Relaxed structures from a DFT study of gaseous BFI2; name: fluorodiiodoborane

They can include metastable forms and fragments. An ion may have rearranged or come apart. Learned potentials proposed many of the starting structures.

The neutral form of BFI2 (1 B, 1 F and 2 I atoms, singlet), relaxed in ωB97X-D3(BJ):
4
pbc="F F F"
B 0.033 0.103 -0.153
F 0.271 0.816 -1.23
I 1.557 -0.119 1.291
I -1.86 -0.799 0.092

The cation of BFI2 (1 B, 1 F and 2 I atoms, charge +1, doublet), relaxed in ωB97X-D3(BJ):
4
pbc="F F F"
B 0.067 0.199 -0.311
F 0.296 0.88 -1.368
I 1.296 -0.234 1.355
I -1.659 -0.845 0.324

The anion of BFI2 (1 B, 1 F and 2 I atoms, charge -1, doublet), relaxed in ωB97X-D3(BJ):
4
pbc="F F F"
B -0.485 -0.107 0.117
F -1.055 0.988 -0.451
I 0.954 0.497 1.787
I 0.585 -1.379 -1.453
